Relaxed point defects in CsAlAs2S5 (P1)

Each is one defect in a periodic cell, named by the atoms that it adds and removes. Nearby atoms may have rearranged, and its site needn't be the most stable one. Unless it was free, the lattice is the bulk crystal's, which may come from another functional.

Ge in place of one As atom (Al6As11Cs6GeS30, charge +1), loosely relaxed in r2SCAN:
54
Lattice="5.1669 8.6233 -5.9547 2.4847 -2.8356 -11.8249 -12.7898 0.023 -0.025" pbc="T T T"
S -0.48 4.346 -15.297
S 5.692 4.325 -15.157
As 4.714 6.388 -15.209
S -3.807 5.858 -14.614
Ge -1.687 5.986 -14.577
S 2.699 5.874 -14.308
Al -3.209 1.114 -14.088
Al 3.183 1.057 -14.072
S -5.277 0.434 -13.427
S 1.116 0.386 -13.385
S 3.982 2.31 -12.357
S -2.437 2.426 -12.409
Cs 0.889 3.836 -11.886
Cs -5.62 3.857 -11.919
As -1.903 0.938 -10.793
As -8.36 0.866 -10.737
S -3.975 0.414 -10.013
S 2.328 0.401 -9.961
S -5.666 7.122 -10.02
S 0.724 7.102 -9.995
As 4.32 4.423 -9.308
As -2.065 4.474 -9.302
S -7.527 2.348 -9.228
S -1.096 2.39 -9.248
S 2.31 3.941 -8.417
S -4.081 3.966 -8.421
Al -10.114 -0.797 -8.151
Al -3.564 -0.804 -8.181
Al 1.108 5.838 -8.172
Al -5.3 5.851 -8.205
S -7.356 5.172 -7.505
S -0.952 5.16 -7.466
S 0.671 -1.574 -7.403
S -5.735 -1.276 -7.433
S -9.212 0.417 -6.498
S -2.918 0.492 -6.457
S 1.879 7.136 -6.48
S -4.518 7.169 -6.512
Cs 0.404 1.956 -6.026
Cs -6.046 2.088 -6.002
As -2.389 -1.014 -4.855
As -4.056 5.661 -4.932
As -8.76 -1.045 -4.833
As 2.376 5.668 -4.848
S -6.066 5.292 -4.051
S 0.316 5.188 -4.046
S -7.911 0.461 -3.363
S -1.535 0.464 -3.354
As -8.882 2.548 -3.432
As -2.459 2.564 -3.422
S -4.496 2.076 -2.579
S -10.882 2.03 -2.548
Cs -0.087 0.019 -0.209
Cs -6.371 0.099 -0.213

Ge in place of one As atom (Al12As23Cs12GeS60, charge -1), relaxed in r2SCAN:
108
Lattice="4.1316 -9.5373 -11.7884 -14.4368 6.7248 -0.0615 -0.8091 10.5679 -11.8979" pbc="T T T"
S -3.205 4.291 -21.812
As 0.386 1.632 -21.128
S -6.682 6.156 -21.148
S -1.64 1.121 -20.267
S -9.699 7.816 -20.215
Al -2.835 3.013 -19.999
Al -10.867 9.669 -20.026
S -4.881 2.311 -19.287
S 1.451 2.36 -19.291
S -8.443 4.309 -18.312
S -2.077 4.308 -18.299
Cs -5.231 5.881 -17.953
Cs 2.867 -0.863 -17.856
As -9.59 9.528 -16.758
As -7.945 2.839 -16.688
As -1.562 2.819 -16.692
S -3.617 2.335 -15.867
S -10.012 2.368 -15.875
S -11.654 9.038 -15.934
S -5.257 9.07 -15.892
As -1.657 6.381 -15.251
As -6.398 -0.298 -15.202
As -0.006 -0.317 -15.192
S -7.073 4.318 -15.193
S -0.704 4.289 -15.181
As -8.038 6.402 -15.244
S -8.737 10.996 -15.229
S 0.962 -2.402 -15.141
S -11.721 12.573 -14.492
S -10.054 5.887 -14.371
S -3.68 5.887 -14.387
S -8.419 -0.797 -14.337
S -2.022 -0.828 -14.32
Al -12.907 14.472 -14.175
Al -9.628 1.093 -14.064
Al -3.227 1.064 -14.056
Al -11.268 7.775 -14.124
Al -4.877 7.778 -14.1
S -5.285 0.378 -13.358
S 1.115 0.359 -13.352
S -6.93 7.076 -13.394
S -0.534 7.064 -13.42
S 2.758 -6.333 -13.299
S -8.859 2.39 -12.378
S -2.437 2.367 -12.379
S -10.491 9.074 -12.434
S -4.095 9.065 -12.404
S -0.833 -4.322 -12.34
Cs -5.591 3.877 -11.967
Cs 0.812 3.9 -11.952
Cs -7.237 10.59 -12.005
Cs -4.008 -2.817 -11.857
Cs 2.438 -2.829 -11.917
Cs -10.254 -2.824 -11.841
As -8.366 0.888 -10.754
As -9.999 7.602 -10.8
As -3.614 7.591 -10.769
As -11.634 14.258 -10.832
As -0.33 -5.804 -10.716
As -1.957 0.899 -10.729
S -13.749 13.788 -10.052
S -12.067 7.129 -10
S -5.688 7.105 -9.981
S -10.42 0.421 -9.936
S -4.009 0.446 -9.921
Ge -6.863 -2.194 -9.377
As -0.416 -2.232 -9.275
S -7.501 2.378 -9.252
As -8.455 4.461 -9.309
As -2.061 4.469 -9.278
S -9.151 9.078 -9.293
S -2.783 9.074 -9.265
As -10.12 11.172 -9.342
S 0.537 -4.33 -9.217
S -1.088 2.389 -9.239
S -12.134 10.669 -8.468
S -2.427 -2.721 -8.414
S -10.48 3.969 -8.447
S -4.085 3.955 -8.417
Al -5.305 5.835 -8.167
Al -11.689 5.856 -8.187
Al -13.355 12.563 -8.229
Al -3.681 -0.853 -8.096
S -7.354 5.139 -7.457
S 0.698 -1.56 -7.424
S -5.681 -1.549 -7.439
S -0.958 5.127 -7.424
S -10.9 7.149 -6.499
S -4.515 7.135 -6.484
S -2.812 0.447 -6.428
S -9.322 0.457 -6.442
Cs -7.649 8.649 -6.063
Cs 1.998 -4.745 -5.991
Cs -5.996 1.878 -6.039
Cs 0.4 1.942 -5.991
As -10.423 5.671 -4.864
As -4.027 5.657 -4.857
As -2.376 -1.033 -4.792
S -12.492 5.195 -4.083
S -6.095 5.186 -4.061
As -8.875 2.517 -3.414
As -2.479 2.518 -3.356
S -9.572 7.15 -3.354
S -1.523 0.435 -3.271
S -4.509 2.031 -2.499
Al -5.729 3.914 -2.245
S -7.784 3.214 -1.56
S -11.32 5.17 -0.594

Ge in place of one As atom (Al12As23Cs12GeS60, atomic moments summing to 0.6 μB), relaxed in r2SCAN:
108
Lattice="4.1316 -9.5373 -11.7884 -14.4368 6.7248 -0.0615 -0.8091 10.5679 -11.8979" pbc="T T T"
S -3.198 4.288 -21.808
S -6.566 6.192 -21.194
As 0.395 1.617 -21.118
S -9.749 7.802 -20.403
S -1.626 1.112 -20.263
Al -2.821 3.008 -19.999
Al -10.896 9.705 -20.046
S -4.874 2.317 -19.294
S 1.486 2.312 -19.268
S -8.439 4.322 -18.313
S -2.036 4.306 -18.312
Cs -5.181 5.839 -17.908
Cs 2.869 -0.896 -17.84
As -7.933 2.841 -16.688
As -1.542 2.826 -16.686
As -9.577 9.524 -16.727
S -9.998 2.375 -15.873
S -3.609 2.36 -15.88
S -11.65 9.065 -15.932
S -5.251 9.068 -15.913
As -6.402 -0.298 -15.208
As -0.001 -0.312 -15.199
S -7.077 4.314 -15.181
S -0.69 4.302 -15.179
As -8.041 6.398 -15.243
As -1.653 6.387 -15.239
S -8.726 11.005 -15.227
S 0.958 -2.4 -15.136
S -10.06 5.898 -14.374
S -3.671 5.888 -14.367
S -11.715 12.592 -14.43
S -8.414 -0.812 -14.334
S -2.019 -0.808 -14.329
Al -12.917 14.487 -14.172
Al -9.616 1.082 -14.072
Al -3.228 1.081 -14.072
Al -11.268 7.788 -14.121
Al -4.874 7.78 -14.109
S -5.285 0.393 -13.37
S 1.113 0.375 -13.36
S -6.929 7.088 -13.405
S -0.533 7.071 -13.402
S 2.762 -6.326 -13.311
S -8.834 2.363 -12.373
S -2.452 2.376 -12.381
S -10.498 9.085 -12.427
S -4.105 9.072 -12.412
S -0.819 -4.327 -12.338
Cs -7.235 10.59 -11.997
Cs -3.934 -2.787 -11.941
Cs 2.454 -2.83 -11.903
Cs -5.592 3.881 -11.949
Cs 0.812 3.883 -11.948
As -11.649 14.279 -10.867
As -10.007 7.607 -10.797
As -3.618 7.593 -10.783
As -0.322 -5.802 -10.709
As -8.379 0.888 -10.728
As -1.953 0.904 -10.748
S -12.078 7.137 -10
S -5.687 7.121 -9.983
S -13.707 13.856 -10.02
S -10.454 0.447 -9.94
S -4.019 0.436 -9.942
As -10.112 11.173 -9.351
As -0.439 -2.237 -9.262
As -8.468 4.454 -9.312
As -2.07 4.463 -9.3
S -9.157 9.085 -9.29
S -2.777 9.068 -9.27
S 0.519 -4.323 -9.199
S -7.511 2.364 -9.231
S -1.1 2.381 -9.241
Ge -6.827 -2.359 -9.108
S -12.134 10.674 -8.489
S -2.451 -2.73 -8.369
S -10.488 3.965 -8.437
S -4.086 3.955 -8.429
Al -5.297 5.843 -8.176
Al -11.699 5.855 -8.192
Al -13.338 12.564 -8.221
Al -3.644 -0.83 -8.121
S -7.351 5.145 -7.475
S -0.959 5.154 -7.46
S 0.683 -1.559 -7.423
S -5.705 -1.45 -7.398
S -9.26 0.414 -6.473
S -4.522 7.14 -6.485
S -10.919 7.151 -6.504
S -2.848 0.466 -6.438
Cs -7.654 8.657 -6.066
Cs 2.045 -4.768 -5.986
Cs -5.994 1.976 -6.017
Cs 0.397 1.954 -6.011
As -10.423 5.676 -4.875
As -4.027 5.663 -4.856
As -2.373 -1.027 -4.818
S -12.491 5.196 -4.082
S -6.094 5.198 -4.049
As -8.884 2.524 -3.393
As -2.486 2.527 -3.361
S -9.572 7.152 -3.365
S -1.528 0.441 -3.3
S -4.505 2.026 -2.493
Al -5.719 3.913 -2.243
S -7.775 3.212 -1.551
S -11.324 5.209 -0.584
Cs -0.027 0 -0.104
